Relaxed point defects in BiIr5Al6Zn6O24 (P-3m1)

Each is one defect in a periodic cell, named by the atoms that it adds and removes. Nearby atoms may have rearranged, and its site needn't be the most stable one. Unless it was free, the lattice is the bulk crystal's, which may come from another functional.

One interstitial Zn atom (Al18Bi3Ir15O72Zn19, charge +2), loosely relaxed in r2SCAN:
127
Lattice="8.7911 5.0756 0 0 10.1511 0 0 0 15.205" pbc="T T T"
Bi 0.015 0.023 0.073
Bi 2.946 5.047 0.061
Bi 5.853 10.175 0.061
Zn 5.874 3.393 0.748
Zn 2.933 8.45 0.751
Zn 8.785 8.469 0.756
O 5.861 6.764 1.475
O 8.786 11.846 1.475
O 2.927 1.693 1.558
O 1.529 4.265 1.646
O 7.415 4.282 1.613
O 2.927 6.667 1.605
O 4.456 9.348 1.64
O 7.239 9.354 1.613
O 0.003 1.629 1.661
O 4.336 4.257 1.665
O 1.406 9.345 1.651
O 5.852 11.779 1.662
Al 1.447 5.924 2.608
Al 4.406 5.919 2.613
Al 7.317 5.934 2.619
Al 0.003 8.448 2.615
Al 5.851 8.447 2.611
Al 7.326 11.011 2.617
Al 1.453 0.842 2.666
Al 2.928 3.394 2.661
Al 4.399 10.993 2.657
O 1.593 2.466 3.641
O 4.254 2.458 3.646
O 2.921 5.087 3.608
O 8.78 5.071 3.609
O 5.865 5.239 3.62
O 1.319 7.524 3.616
O 4.53 7.523 3.608
O 7.171 7.537 3.62
O 5.861 10.142 3.609
O 2.928 10.299 3.638
O 8.778 10.319 3.611
O 7.467 12.615 3.621
Zn 5.861 3.387 4.371
Zn 2.926 8.435 4.36
Zn 8.767 8.472 4.36
Ir 2.918 1.685 5.003
Ir 5.847 6.766 5.004
Ir 8.783 11.84 5.007
Zn 2.908 5.09 5.591
Zn 8.756 5.06 5.592
Zn 5.862 10.126 5.592
O 1.557 0.9 6.325
O 2.903 3.247 6.337
O 4.497 5.984 6.343
O 4.261 11.041 6.336
O 7.431 11.057 6.342
O 5.833 3.368 6.417
O 1.326 5.999 6.374
O 7.182 5.984 6.359
O 5.853 8.303 6.374
O 2.922 8.405 6.392
O 8.74 8.484 6.393
O 8.772 13.389 6.36
Ir 1.425 2.542 7.56
Ir 4.375 2.526 7.598
Ir 5.826 5.063 7.611
Ir 1.449 7.608 7.623
Ir 4.379 7.594 7.622
Ir 7.315 7.606 7.624
Ir 2.913 10.114 7.56
Ir 8.769 10.154 7.621
Ir 7.3 12.667 7.611
O 2.854 1.647 8.721
O 5.856 6.753 8.845
O 8.777 11.849 8.848
O 0.021 1.781 8.933
O 1.327 4.148 8.876
O 4.49 4.135 8.892
O 7.136 4.121 8.864
O 2.913 6.896 8.906
O 4.255 9.227 8.878
O 7.432 9.228 8.906
O 1.553 9.288 8.946
O 5.828 11.967 8.888
Zn 8.616 4.981 9.647
Zn 2.914 5.047 9.666
Zn 5.829 10.149 9.667
Ir 2.929 8.436 10.242
Ir 8.771 8.465 10.239
Ir 5.846 13.522 10.245
Zn 1.951 11.261 10.276
Zn 0.011 6.767 10.862
Zn 5.866 6.769 10.86
O 1.298 2.576 11.636
O 5.901 4.92 11.627
O 1.615 7.678 11.646
O 4.253 7.686 11.63
O 7.457 7.708 11.639
O 2.886 9.981 11.64
O 8.787 9.985 11.628
O 7.217 12.799 11.63
O 2.934 5.056 11.678
O 0.049 10.178 11.654
O 5.848 10.16 11.679
O 4.628 12.816 11.714
Zn 3.057 1.765 12.335
Al 1.435 4.268 12.666
Al 4.464 4.284 12.667
Al 2.937 6.759 12.662
Al 8.735 6.798 12.696
Al 1.469 9.24 12.706
Al 4.419 9.254 12.669
Al 7.325 9.31 12.659
Al 5.947 11.871 12.667
Al 7.331 14.382 12.681
O 2.926 3.38 13.609
O 1.537 5.882 13.646
O 4.343 5.893 13.633
O 7.396 5.888 13.633
O 0.01 8.542 13.647
O 5.867 8.537 13.646
O 1.484 11.001 13.61
O 4.391 10.99 13.614
O 7.282 10.962 13.631
O 0.005 3.387 13.774
O 2.94 8.458 13.777
O 5.909 13.56 13.818
Zn 0.011 6.769 14.571
Zn 5.865 6.773 14.569
Zn 2.905 11.812 14.846

One interstitial Al atom (Al19Bi3Ir15O72Zn18, charge +3), loosely relaxed in r2SCAN:
127
Lattice="8.7911 5.0756 0 0 10.1511 0 0 0 15.205" pbc="T T T"
Zn 5.903 3.411 0.193
Zn 2.928 8.456 0.656
Zn 8.786 8.456 0.656
O 2.952 1.705 1.501
O 5.855 6.728 1.507
O 8.755 11.857 1.505
O 4.487 4.178 1.626
O 7.203 4.159 1.627
O 1.526 4.269 1.592
O 2.92 6.685 1.586
O 8.79 6.684 1.587
O 1.395 9.345 1.588
O 4.461 9.339 1.592
O 7.249 9.337 1.585
O 5.861 11.95 1.629
Al 1.47 0.849 2.572
Al 2.867 3.366 2.584
Al 5.815 3.362 2.599
Al 1.455 5.921 2.573
Al 4.365 5.979 2.576
Al 7.34 5.979 2.574
Al 0.06 8.443 2.572
Al 5.855 8.45 2.573
Al 7.36 10.941 2.574
Al 4.35 10.952 2.584
O 2.953 5.06 3.541
O 5.859 10.178 3.542
O 8.757 15.206 3.537
O 1.614 2.449 3.612
O 4.403 2.542 3.584
O 5.872 5.059 3.59
O 1.307 7.525 3.61
O 4.541 7.519 3.611
O 7.171 7.52 3.61
O 2.929 10.325 3.612
O 8.782 10.324 3.611
O 7.322 12.703 3.586
Zn 2.925 8.459 4.36
Zn 8.787 8.455 4.36
Zn 6.108 13.647 4.917
Ir 2.993 1.728 4.988
Ir 5.856 6.703 4.991
Ir 8.735 11.87 4.991
Zn 0.031 0.018 5.575
Zn 2.921 5.075 5.572
Zn 5.856 10.14 5.573
O 1.623 0.936 6.264
O 1.311 6.006 6.267
O 5.857 8.283 6.267
O 2.957 3.257 6.361
O 4.514 5.96 6.363
O 7.203 5.951 6.354
O 2.925 8.457 6.359
O 8.788 8.456 6.359
O 4.299 11.084 6.361
O 7.419 11.08 6.363
O 8.757 13.414 6.354
O 5.859 3.384 6.685
Ir 1.454 2.528 7.59
Ir 0.011 5.067 7.592
Ir 1.472 7.602 7.592
Ir 4.395 7.626 7.592
Ir 7.321 7.624 7.591
Ir 2.917 10.146 7.59
Ir 4.365 2.52 7.706
Ir 5.856 5.109 7.716
Ir 7.353 12.669 7.716
O 0.065 6.724 8.83
O 5.858 6.845 8.829
O 2.866 11.805 8.826
O 1.339 4.138 8.861
O 4.494 4.169 8.935
O 7.222 4.17 8.938
O 2.94 6.917 8.858
O 8.775 6.915 8.858
O 1.587 9.215 8.859
O 4.254 9.241 8.861
O 7.462 9.237 8.859
O 5.858 11.957 8.935
Zn 2.892 5.092 9.63
Zn 5.857 10.109 9.63
Zn 0.033 10.169 9.63
Ir 5.857 3.381 10.242
Ir 2.926 8.456 10.223
Ir 8.787 8.455 10.223
Zn 2.897 11.822 10.849
Zn 0.028 6.743 10.851
Zn 5.855 6.802 10.851
O 1.309 2.601 11.623
O 0.013 4.905 11.623
O 5.857 4.945 11.572
O 2.908 5.083 11.622
O 1.612 7.677 11.622
O 4.256 7.707 11.624
O 7.456 7.707 11.623
O 2.908 9.983 11.622
O 5.857 10.125 11.622
O 0.016 10.159 11.623
O 4.503 12.75 11.571
O 7.211 12.749 11.572
Al 4.373 4.237 12.524
Al 5.856 11.817 12.523
Al 7.341 14.388 12.521
Al 1.454 4.206 12.614
Al 2.939 6.779 12.616
Al 8.773 6.781 12.615
Al 1.468 9.281 12.615
Al 4.371 9.306 12.615
Al 7.342 9.305 12.617
O 2.934 3.45 13.571
O 4.333 5.873 13.576
O 7.378 5.875 13.575
O 4.455 10.966 13.57
O 7.254 10.965 13.575
O 5.857 13.531 13.573
O 8.778 13.602 13.574
O 1.355 0.782 13.665
O 1.564 5.857 13.66
O 5.855 8.578 13.663
O 2.925 8.456 13.76
O 8.787 8.455 13.76
Zn 0.001 6.757 14.449
Zn 5.853 6.773 14.449
Zn 2.921 1.686 14.454
Bi 2.958 5.046 15.168
Bi 5.85 10.194 15.168
Bi 8.754 15.204 15.166

One interstitial Al atom (Al19Bi3Ir15O72Zn18, charge +1), loosely relaxed in r2SCAN:
127
Lattice="8.7911 5.0756 0 0 10.1511 0 0 0 15.205" pbc="T T T"
Zn -0.001 3.392 0.65
Zn 2.938 8.453 0.65
Zn 5.888 13.549 0.651
O 0.022 6.761 1.413
O 5.867 6.787 1.413
O 2.915 11.833 1.421
O 0 1.639 1.605
O 1.521 4.261 1.584
O 4.339 4.259 1.579
O 2.932 6.7 1.577
O 1.421 9.33 1.605
O 4.452 9.335 1.585
O 7.269 9.338 1.577
O 5.859 11.778 1.579
O 7.419 14.433 1.564
Al 1.459 0.841 2.548
Al 2.917 3.38 2.526
Al 1.459 5.924 2.542
Al 4.4 5.935 2.526
Al 7.33 5.941 2.539
Al 5.861 8.45 2.542
Al 0.02 8.451 2.538
Al 4.387 10.985 2.527
Al 7.341 10.992 2.526
O 2.93 5.082 3.525
O 5.863 5.258 3.516
O 5.867 10.146 3.525
O 4.213 12.582 3.54
O 7.488 12.597 3.516
O 1.588 2.46 3.56
O 1.317 7.516 3.584
O 4.542 7.524 3.564
O 7.169 7.532 3.583
O 0.002 10.151 3.563
O 2.926 10.295 3.561
O 8.788 10.32 3.564
Zn 5.89 13.549 4.078
Zn 2.934 8.437 4.299
Zn 8.774 8.472 4.301
Ir 2.879 1.661 4.898
Ir 5.844 6.733 4.946
Ir 8.755 11.843 4.947
Zn 8.765 5.059 5.549
Zn 2.867 5.158 5.48
Zn 5.903 10.054 5.481
O 5.856 13.53 6.111
O 2.87 3.308 6.172
O 4.3 10.982 6.172
O 4.495 5.932 6.296
O 1.294 5.992 6.294
O 7.174 5.958 6.315
O 5.836 8.274 6.293
O 1.584 11.063 6.328
O 7.386 11.076 6.297
O 8.748 13.384 6.314
O 0.016 3.383 6.368
O 2.94 8.472 6.37
Al 4.432 2.558 6.665
Ir 1.489 2.556 7.592
Ir 5.844 5 7.575
Ir 1.445 7.602 7.566
Ir 4.384 7.562 7.568
Ir 7.307 7.599 7.565
Ir 2.96 10.16 7.592
Ir 8.745 10.166 7.569
Ir 7.255 12.71 7.575
O 1.314 4.201 8.82
O 7.255 4.188 8.845
O 5.858 6.688 8.759
O 2.911 6.882 8.838
O 8.763 6.956 8.805
O 1.616 9.184 8.805
O 4.297 9.184 8.819
O 7.418 9.228 8.838
O 8.722 11.877 8.759
Ir 3.868 12.38 8.845
O 4.598 4.185 8.988
O 5.926 12.038 8.987
O 2.273 1.312 9.26
Zn 2.922 5.058 9.643
Zn 5.842 10.149 9.643
Zn 0.106 10.211 9.625
Ir 2.947 8.442 10.191
Ir 8.785 8.48 10.192
Ir 5.989 13.608 10.298
Zn 5.886 6.777 10.85
Zn 0.023 6.78 10.851
Zn 2.957 1.706 11.252
O 1.293 2.681 11.626
O 0.01 4.926 11.583
O 2.96 5.089 11.622
O 1.632 7.697 11.587
O 4.273 7.694 11.582
O 7.483 7.713 11.587
O 2.97 9.929 11.625
O 0.037 10.171 11.615
O 5.889 10.167 11.621
O 5.92 4.97 11.665
O 4.658 12.839 11.685
O 7.266 12.79 11.665
Al 0.014 1.724 12.617
Al 1.471 4.26 12.614
Al 2.954 6.782 12.612
Al 1.502 9.299 12.617
Al 4.427 9.292 12.613
Al 7.352 9.315 12.612
Al 7.376 14.408 12.649
Al 4.452 4.27 12.653
Al 5.926 11.869 12.653
O 1.453 10.988 13.549
O 2.957 3.46 13.57
O 1.542 5.903 13.569
O 4.35 5.905 13.603
O 7.437 5.915 13.606
O 5.884 8.533 13.57
O 0.051 8.556 13.606
O 4.475 10.98 13.569
O 7.29 10.963 13.604
O 0.005 3.411 13.752
O 2.958 8.447 13.751
O 5.926 13.571 13.792
Zn 0.025 6.782 14.501
Zn 5.887 6.78 14.501
Zn 2.958 11.857 14.518
Bi 2.927 5.078 15.182
Bi 5.861 10.145 15.182
Bi 0.06 10.184 15.188

One interstitial Ir atom (Al18Bi3Ir16O72Zn18, charge +3), loosely relaxed in r2SCAN:
127
Lattice="8.7911 5.0756 0 0 10.1511 0 0 0 15.205" pbc="T T T"
Zn 5.889 3.414 0.252
Zn 2.926 8.456 0.624
Zn 8.783 8.456 0.623
O 2.884 1.666 1.414
O 0.03 6.743 1.416
O 5.853 6.808 1.415
O 4.412 4.212 1.638
O 7.289 4.21 1.623
O 1.514 4.266 1.562
O 2.914 6.696 1.562
O 8.789 6.696 1.566
O 1.404 9.34 1.566
O 4.452 9.332 1.562
O 7.255 9.328 1.562
O 5.853 11.865 1.643
Al 7.355 6.042 2.547
Al 0.12 8.425 2.547
Al 1.448 0.836 2.553
Al 2.799 3.352 2.555
Al 1.47 5.907 2.553
Al 4.343 6.04 2.553
Al 5.851 8.472 2.553
Al 4.304 10.901 2.557
Al 7.401 10.893 2.554
Ir 5.843 3.375 2.774
O 4.167 2.408 3.47
O 2.941 5.063 3.537
O 8.759 5.057 3.531
O 5.85 5.329 3.468
O 5.855 10.166 3.54
O 7.541 12.555 3.47
O 1.575 2.423 3.601
O 0.028 5.226 3.602
O 1.34 7.498 3.6
O 4.541 7.564 3.601
O 7.163 7.563 3.599
O 2.886 10.304 3.601
Zn 2.921 8.456 4.37
Zn 8.783 8.452 4.369
Ir 2.95 1.704 4.986
Ir 5.852 6.74 4.986
Ir 8.764 11.849 4.987
Zn 6.098 13.651 5.022
Zn 2.928 5.068 5.567
Zn 5.853 10.149 5.568
Zn 0.021 10.162 5.565
O 1.33 5.994 6.304
O 5.858 8.304 6.305
O 1.597 11.071 6.308
O 2.95 3.242 6.358
O 4.52 5.97 6.362
O 7.197 5.964 6.351
O 2.925 8.456 6.365
O 8.788 8.454 6.365
O 4.283 11.084 6.358
O 7.431 11.078 6.363
O 8.765 13.401 6.353
O 5.87 13.539 6.762
Ir 1.448 2.529 7.6
Ir 0.014 5.059 7.602
Ir 1.478 7.6 7.601
Ir 4.39 7.631 7.602
Ir 7.324 7.629 7.601
Ir 2.915 10.138 7.6
Ir 4.356 2.514 7.718
Ir 5.858 5.125 7.733
Ir 7.369 12.661 7.735
O 0.08 6.714 8.842
O 5.857 6.86 8.84
O 2.859 11.799 8.833
O 1.341 4.138 8.872
O 4.497 4.169 8.947
O 7.223 4.169 8.95
O 2.94 6.916 8.869
O 8.775 6.916 8.87
O 1.588 9.213 8.871
O 4.256 9.241 8.872
O 7.462 9.236 8.87
O 5.859 11.959 8.946
Zn 2.892 5.093 9.633
Zn 5.859 10.107 9.633
Zn 0.037 10.17 9.632
Ir 2.929 8.456 10.232
Ir 8.789 8.457 10.232
Ir 5.858 13.532 10.254
Zn 0.029 6.747 10.86
Zn 5.859 6.801 10.86
Zn 2.9 11.823 10.857
O 1.311 2.6 11.625
O 0.019 4.909 11.627
O 5.86 4.941 11.589
O 2.912 5.084 11.623
O 1.615 7.676 11.628
O 4.262 7.71 11.628
O 7.457 7.709 11.628
O 2.91 9.984 11.624
O 5.86 10.129 11.623
O 0.015 10.158 11.622
O 4.509 12.752 11.589
O 7.21 12.753 11.589
Al 4.374 4.239 12.535
Al 5.859 11.817 12.535
Al 7.346 14.391 12.536
Al 1.461 4.204 12.614
Al 2.947 6.779 12.615
Al 8.773 6.778 12.614
Al 1.467 9.281 12.613
Al 4.373 9.312 12.615
Al 7.345 9.311 12.617
O 2.934 3.448 13.576
O 4.338 5.88 13.58
O 7.379 5.882 13.58
O 4.453 10.966 13.575
O 7.264 10.966 13.579
O 5.859 13.533 13.613
O 8.784 13.599 13.579
O 1.572 5.856 13.667
O 5.858 8.586 13.67
O 1.36 10.935 13.663
O 2.928 8.457 13.753
O 8.789 8.456 13.753
Zn 2.918 1.684 14.5
Zn 0.012 6.756 14.498
Zn 5.858 6.784 14.497
Bi 8.769 15.212 15.146
Bi 2.961 5.047 15.154
Bi 5.853 10.196 15.154

One interstitial Ir atom (Al18Bi3Ir16O72Zn18, charge +1), loosely relaxed in r2SCAN:
127
Lattice="8.7911 5.0756 0 0 10.1511 0 0 0 15.205" pbc="T T T"
Bi 0.059 0.033 0.039
Zn 0.01 3.378 0.702
Zn 2.931 8.466 0.703
Zn 5.893 13.55 0.712
O 0.024 6.751 1.442
O 5.86 6.793 1.443
O 2.957 11.856 1.436
O 1.543 4.257 1.597
O 4.364 4.288 1.581
O 2.94 6.697 1.576
O 7.272 9.345 1.575
O 4.458 9.354 1.601
O 5.898 11.78 1.576
O 7.429 14.439 1.61
O 0.024 1.637 1.658
O 1.43 9.351 1.657
Al 2.967 3.39 2.538
Al 1.476 5.926 2.543
Al 4.422 5.944 2.537
Al 5.871 8.463 2.543
Al 4.421 11.021 2.538
Al 7.361 11.006 2.534
Al 7.351 5.936 2.595
Al 0.026 8.471 2.593
Al 1.491 11.01 2.605
O 2.957 5.087 3.533
O 5.885 10.167 3.531
O 4.313 12.638 3.528
O 1.663 2.477 3.587
O 0.019 5.229 3.555
O 5.879 5.264 3.564
O 1.348 7.526 3.573
O 4.54 7.549 3.556
O 7.192 7.554 3.575
O 0.022 10.163 3.622
O 2.977 10.348 3.588
O 7.499 12.608 3.561
Zn 0.026 3.383 4.272
Zn 2.944 8.478 4.273
Zn 5.911 13.562 4.273
Ir 0.022 6.744 4.931
Ir 5.853 6.796 4.934
Ir 3.013 11.888 4.925
Zn 2.96 5.109 5.483
Zn 5.905 10.158 5.48
Zn 0.017 10.16 5.649
O 1.695 11.127 6.239
O 2.984 3.294 6.287
O 1.344 5.912 6.252
O 4.499 6.039 6.272
O 7.187 6.055 6.314
O 0.042 8.271 6.312
O 5.79 8.36 6.253
O 7.481 11.023 6.267
O 4.345 11.083 6.287
O 5.958 13.59 6.288
O 2.918 8.449 6.354
O 8.787 8.45 6.355
Ir 1.523 2.612 7.529
Ir 5.838 5.098 7.539
Ir 3.026 10.159 7.527
Ir 4.48 12.734 7.506
Ir 7.334 12.651 7.539
Ir 0.003 5.067 7.563
Ir 1.502 7.499 7.553
Ir 4.393 7.618 7.566
Ir 7.247 7.708 7.552
O 3.086 11.928 8.68
O 7.055 14.218 8.743
O 4.503 4.151 8.83
O 0.001 6.734 8.803
O 2.988 6.831 8.846
O 5.838 6.784 8.804
O 8.649 7.164 8.8
O 1.72 8.974 8.818
Ir 0.84 10.635 8.76
O 5.848 11.967 8.831
O 1.334 4.183 8.868
O 4.286 9.212 8.872
O 7.414 9.325 8.85
Zn 2.946 5.034 9.649
Zn 5.832 10.179 9.65
Zn 8.048 4.7 10.236
Ir 2.961 8.376 10.227
Ir 8.742 8.527 10.225
Ir 5.804 13.496 10.199
Zn 2.724 11.719 10.746
Zn 5.821 6.773 10.887
Zn 8.773 11.808 10.884
O 1.251 2.629 11.601
O 5.849 4.883 11.617
O 2.907 5.061 11.616
O 1.593 7.675 11.611
O 7.451 7.686 11.608
O 2.905 9.914 11.601
O 5.84 10.131 11.617
O 4.501 12.746 11.596
O 7.152 12.767 11.621
O 4.241 7.676 11.655
O 8.77 9.982 11.656
O 8.709 15.174 11.923
Al 1.441 4.207 12.639
Al 4.354 4.197 12.603
Al 2.908 6.745 12.641
Al 4.367 9.289 12.638
Al 7.3 9.29 12.642
Al 5.814 11.817 12.604
Al 8.76 6.779 12.7
Al 1.463 9.264 12.7
Al 7.246 14.327 12.832
O 2.907 3.442 13.578
O 1.511 5.86 13.597
O 4.319 5.867 13.577
O 5.836 8.521 13.593
O 4.437 10.942 13.575
O 7.242 10.95 13.583
O 1.435 10.975 13.598
O 7.33 5.882 13.721
O 8.763 13.552 13.724
O 2.901 8.443 13.773
O 8.766 8.434 13.771
O 5.821 13.51 13.778
Zn 2.947 11.847 14.513
Zn 5.809 6.778 14.557
Zn 8.778 11.786 14.558
Bi 2.936 5.062 15.187
Bi 5.851 10.153 15.187

One interstitial Bi atom (Al18Bi4Ir15O72Zn18, charge +1), loosely relaxed in r2SCAN:
127
Lattice="8.7911 5.0756 0 0 10.1511 0 0 0 15.205" pbc="T T T"
Bi 2.925 5.063 0.002
Bi 2.908 10.218 0.004
Bi 8.751 15.125 0.064
Zn 8.751 8.399 0.73
Zn 5.813 13.492 0.745
O 5.8 6.722 1.491
O 8.738 11.795 1.51
O 1.501 4.183 1.615
O 4.264 4.176 1.639
O 7.192 9.294 1.607
O 2.869 6.51 1.712
O 8.729 6.629 1.657
O 4.422 9.324 1.748
O 5.799 11.736 1.686
O 7.32 14.365 1.691
O 2.829 11.721 1.79
Zn 2.797 8.324 1.994
O 1.199 9.314 1.962
Al 1.377 5.787 2.63
Al 4.351 5.797 2.641
Al 7.241 5.897 2.617
Al 5.843 8.397 2.594
Al 7.277 10.945 2.599
Al 2.861 3.302 2.656
Al 8.642 13.476 2.728
Al 1.323 0.827 2.812
Al 4.383 10.98 2.761
O 2.87 4.966 3.636
O 5.792 5.201 3.641
O 4.45 7.471 3.609
O 7.119 7.507 3.621
O 5.841 10.103 3.638
O 8.716 10.257 3.634
O 1.507 2.44 3.728
O 8.616 5.091 3.729
O 1.311 7.435 3.656
O 7.391 12.526 3.673
O 4.232 12.59 3.7
O 2.881 10.198 3.766
Zn 5.825 3.367 4.406
Zn 8.693 8.431 4.408
Zn 2.891 8.371 4.566
Ir 5.804 6.747 4.998
Ir 2.89 11.812 5.04
Ir 8.758 11.789 5.02
Zn 2.905 5.059 5.59
Zn 5.853 10.122 5.608
Zn 8.733 5.06 5.665
O 2.92 3.247 6.328
O 1.345 5.988 6.35
O 7.166 6.008 6.339
O 0.003 8.289 6.343
O 5.848 8.302 6.341
O 4.279 11.057 6.34
O 1.536 0.891 6.373
O 5.877 3.397 6.393
O 4.476 5.971 6.361
O 8.759 8.472 6.394
O 7.41 11.045 6.373
O 2.925 8.428 6.472
Ir 1.447 2.554 7.577
Ir 4.4 2.553 7.571
Ir 5.856 5.078 7.601
Ir 1.455 7.598 7.629
Ir 4.398 7.599 7.624
Ir 7.322 7.614 7.605
Ir 2.925 10.147 7.596
Ir 8.787 10.149 7.608
Ir 7.322 12.689 7.604
O 2.926 1.717 8.712
O 1.38 4.179 8.844
O 7.23 4.181 8.84
O 5.878 6.757 8.811
O 4.314 9.262 8.827
O 8.771 11.833 8.814
O 0.004 1.846 8.865
O 4.504 4.161 8.857
O 2.931 6.905 8.877
O 1.573 9.247 8.861
O 7.476 9.219 8.87
O 5.847 12.012 8.863
Zn 5.907 10.165 9.546
Zn 2.948 5.096 9.621
Zn 8.79 5.101 9.606
Ir 0.049 3.403 10.205
Ir 5.88 3.433 10.189
Ir 2.963 8.491 10.163
Zn 2.956 1.773 10.598
Zn 0.031 6.787 10.802
Zn 5.946 6.793 10.797
O 2.969 10.111 11.435
O 4.531 2.709 11.55
O 1.624 7.713 11.509
O 4.341 7.71 11.483
O 6.032 10.131 11.48
O 7.249 12.846 11.534
O 0.008 0.041 11.572
O 1.408 2.678 11.59
O 0.061 4.951 11.566
O 5.923 4.967 11.573
O 2.981 5.187 11.575
O 7.524 7.717 11.581
Al 4.525 9.316 12.407
Al 1.474 9.318 12.458
Al 6.002 11.894 12.485
Al 0.002 1.751 12.612
Al 7.364 4.277 12.608
Al 1.502 4.356 12.566
Al 4.473 4.364 12.58
Al 2.989 6.857 12.566
Al 7.402 9.326 12.588
Zn 3.051 1.825 13.082
O 4.65 10.977 13.243
O 1.426 0.836 13.444
O 3.019 8.596 13.431
O 2.981 3.629 13.493
O 0.055 8.559 13.522
O 7.322 11.008 13.527
O 7.451 5.929 13.6
O 1.589 5.973 13.575
O 4.348 5.964 13.601
O 5.916 8.589 13.55
O 0.051 3.427 13.711
O 5.903 3.427 13.694
Zn 0.042 6.805 14.47
Zn 5.893 6.82 14.482
Bi 5.896 10.241 15.146

O in place of one Zn atom (Al18Bi3Ir15O73Zn17, charge -2), loosely relaxed in r2SCAN:
126
Lattice="8.7911 5.0756 0 0 10.1511 0 0 0 15.205" pbc="T T T"
Bi 2.646 4.932 0.064
Bi 8.775 5.39 0.069
O 7.842 8.993 0.503
Zn 2.935 8.449 0.708
Zn 5.87 13.536 0.708
O 5.848 6.769 1.488
O 2.966 11.822 1.461
O 8.782 11.852 1.486
O 4.312 4.273 1.561
O 2.936 6.659 1.578
O 4.478 9.313 1.619
O 1.389 9.353 1.563
O 5.895 11.77 1.622
O 7.42 14.429 1.579
O 0.021 1.575 1.833
O 1.576 4.27 1.835
O 7.277 9.332 1.855
Al 4.418 5.91 2.532
Al 0.022 8.447 2.533
Al 4.409 10.991 2.529
Al 2.948 3.381 2.618
Al 1.501 5.899 2.64
Al 7.363 5.904 2.638
Al 5.825 8.411 2.613
Al 1.478 10.984 2.616
Al 7.351 11.053 2.61
O 5.876 5.218 3.595
O 1.35 7.53 3.595
O 4.528 7.505 3.619
O 0.023 10.054 3.65
O 5.866 10.149 3.601
O 2.957 10.3 3.599
O 4.28 12.594 3.599
O 7.487 12.629 3.619
O 1.668 2.42 3.665
O 3.026 5.106 3.65
O 0.013 5.286 3.665
O 7.151 7.497 3.664
Zn 0.018 3.375 4.171
Zn 2.941 8.455 4.348
Zn 5.872 13.531 4.348
Ir 5.84 6.732 5.001
Ir 0.022 6.805 5.001
Ir 2.982 11.814 4.997
Zn 2.952 5.065 5.589
Zn 0.021 10.14 5.588
Zn 5.885 10.139 5.565
O 2.963 3.23 6.336
O 1.371 6.001 6.339
O 7.211 5.966 6.339
O 5.849 8.308 6.331
O 1.615 11.048 6.337
O 7.453 11.086 6.332
O 0.009 3.38 6.378
O 4.508 5.97 6.382
O 0.015 8.34 6.381
O 2.941 8.454 6.386
O 4.32 11.043 6.372
O 5.872 13.531 6.385
Ir 1.483 2.53 7.582
Ir 0.01 5.081 7.579
Ir 5.87 5.064 7.621
Ir 1.481 7.614 7.621
Ir 4.398 7.606 7.621
Ir 7.327 7.605 7.578
Ir 2.948 10.139 7.618
Ir 4.417 12.683 7.618
Ir 7.334 12.694 7.621
O 0.008 1.807 8.831
O 1.372 4.169 8.831
O 0.01 6.778 8.822
O 5.858 6.756 8.822
O 7.427 9.249 8.819
O 2.954 11.831 8.818
O 4.515 4.159 8.885
O 2.941 6.895 8.893
O 1.589 9.24 8.885
O 4.283 9.226 8.895
O 5.874 11.984 8.895
O 7.223 14.312 8.894
Zn 5.868 10.15 9.635
Zn 0.01 0.006 9.654
Zn 2.934 5.069 9.655
Ir 8.789 8.463 10.144
Ir 5.863 3.396 10.246
Ir 2.923 8.454 10.246
Zn 5.811 6.747 10.863
Zn 2.968 11.824 10.86
Zn 8.786 11.9 10.863
O 1.359 2.602 11.462
O 7.42 7.682 11.464
O 8.781 10.038 11.463
O 4.549 2.626 11.62
O 5.825 4.91 11.64
O 2.921 5.084 11.626
O 8.78 5.082 11.625
O 1.592 7.73 11.639
O 4.219 7.674 11.637
O 2.931 9.977 11.62
O 5.855 10.156 11.592
O 7.186 12.814 11.636
Al 1.421 4.216 12.535
Al 8.783 6.816 12.536
Al 7.358 9.289 12.538
Al 4.39 9.305 12.633
Al 5.859 11.851 12.634
Al 4.377 4.236 12.688
Al 7.312 4.255 12.689
Al 2.904 6.77 12.692
Al 1.451 9.321 12.685
O 0.003 3.384 13.404
O 1.421 0.848 13.544
O 2.909 3.422 13.543
O 1.464 5.9 13.544
O 7.347 5.936 13.546
O 5.848 8.526 13.531
O 7.263 10.976 13.531
O 4.49 10.943 13.59
O 4.25 5.858 13.699
O 8.775 13.697 13.695
O 5.848 3.391 13.768
O 2.919 8.468 13.767
Zn 5.825 6.78 14.515
Zn 2.965 11.824 14.488
Zn 8.764 11.875 14.508
Bi 6.016 10.065 15.159
